Relaxed structures: In0.125Al0.5625Ga0.3125N/In0.125Ga0.875N on GaN(10−10)

Each layer is strained to the substrate's lattice, and an alloy is one quasirandom cell.

A superlattice of the two layers (Al18Ga38In8N64), relaxed in r2SCAN:
128
Lattice="10.362 0 0 0 6.364 0 0 0 22.277" pbc="T T T"
N 5.952 1.449 0.83
N 5.722 4.926 0.844
In 3.834 1.558 0.91
Ga 9.111 1.553 0.923
Ga 9.111 4.801 0.918
N 0.725 1.571 1.005
N 0.685 4.799 1.002
Al 3.817 4.818 0.963
In 6.481 3.213 1.824
N 8.595 3.179 1.83
Al 6.488 6.345 1.827
Al 1.272 3.204 1.877
N 3.185 3.305 1.907
N 3.125 6.247 1.932
N 8.401 6.35 1.892
Al 1.255 6.35 1.92
N 5.854 6.323 3.648
N 0.604 0.009 3.714
N 0.707 3.174 3.706
Al 3.801 3.196 3.694
Ga 9.11 3.175 3.692
Ga 3.861 6.355 3.697
Al 9.046 6.361 3.683
N 5.709 3.229 3.793
N 3.122 4.752 4.481
Al 1.282 1.582 4.594
N 3.202 1.617 4.615
Ga 6.423 1.605 4.599
N 8.412 1.56 4.571
Al 1.248 4.783 4.582
Al 6.484 4.761 4.581
N 8.407 4.795 4.559
N 0.703 1.591 6.403
Al 3.801 1.605 6.437
Ga 9.11 1.6 6.404
N 5.706 1.718 6.403
N 5.97 4.658 6.362
Ga 9.096 4.747 6.413
N 0.727 4.77 6.422
In 3.847 4.76 6.446
Al 1.265 0.021 7.348
Al 1.246 3.161 7.328
Al 6.484 3.163 7.332
N 8.602 6.363 7.349
In 6.483 0.033 7.405
N 3.178 0.136 7.444
N 3.115 3.044 7.396
N 8.403 3.16 7.365
N 5.843 3.141 9.142
N 0.604 3.175 9.11
N 0.717 0.003 9.181
Al 3.795 0.027 9.234
Ga 9.116 0.002 9.209
Ga 3.856 3.149 9.169
Al 9.047 3.168 9.153
N 5.701 0.037 9.38
Al 1.265 1.63 10.031
N 8.362 1.622 10.048
Al 1.267 4.731 10.016
N 8.421 4.731 10.045
N 3.185 4.773 10.038
N 3.169 1.588 10.102
Al 6.45 1.608 10.119
Ga 6.455 4.753 10.11
N 0.593 1.713 11.775
N 0.615 4.65 11.771
Ga 3.919 1.622 11.889
N 5.883 1.618 11.917
Ga 9.027 1.626 11.9
Ga 3.902 4.739 11.868
Ga 9.045 4.734 11.905
N 5.858 4.749 11.958
N 3.354 6.361 12.705
In 1.247 0.003 12.795
Ga 6.519 0.003 12.842
Ga 1.286 3.179 12.825
N 8.485 6.361 12.848
N 3.254 3.181 12.874
Ga 6.473 3.18 12.908
N 8.416 3.182 12.899
In 3.924 0 14.711
N 6.037 0.003 14.726
Ga 9.044 0 14.748
N 0.664 3.179 14.696
Ga 3.868 3.18 14.743
Ga 9.084 3.18 14.733
N 0.628 0.001 14.811
N 5.831 3.179 14.751
Ga 1.264 1.599 15.693
Ga 6.522 1.609 15.687
N 8.457 1.607 15.693
N 3.201 1.676 15.744
N 3.197 4.685 15.728
Ga 1.261 4.763 15.687
Ga 6.524 4.754 15.679
N 8.457 4.756 15.687
N 0.609 1.495 17.506
Ga 3.92 1.585 17.538
N 5.877 1.592 17.535
Ga 3.923 4.773 17.51
N 5.88 4.772 17.526
Ga 9.049 4.791 17.548
N 0.605 4.865 17.497
Ga 9.051 1.57 17.555
N 3.366 3.191 18.395
Ga 6.525 3.185 18.483
N 8.484 3.183 18.517
N 3.265 6.344 18.475
Ga 1.299 6.357 18.491
Ga 6.475 6.361 18.478
N 8.414 6.361 18.515
In 1.266 3.183 18.554
N 5.831 0.004 20.314
Ga 3.867 6.349 20.342
In 3.937 3.224 20.397
N 6.051 3.187 20.379
Ga 9.031 3.196 20.422
N 0.648 6.346 20.359
Ga 9.074 6.352 20.354
N 0.609 3.205 20.572
N 3.128 1.495 21.218
Ga 6.552 1.543 21.282
N 8.494 1.562 21.337
Ga 6.49 4.832 21.321
Ga 1.222 1.556 21.371
Ga 1.273 4.817 21.413
N 8.438 4.805 21.359
N 3.212 4.894 21.46
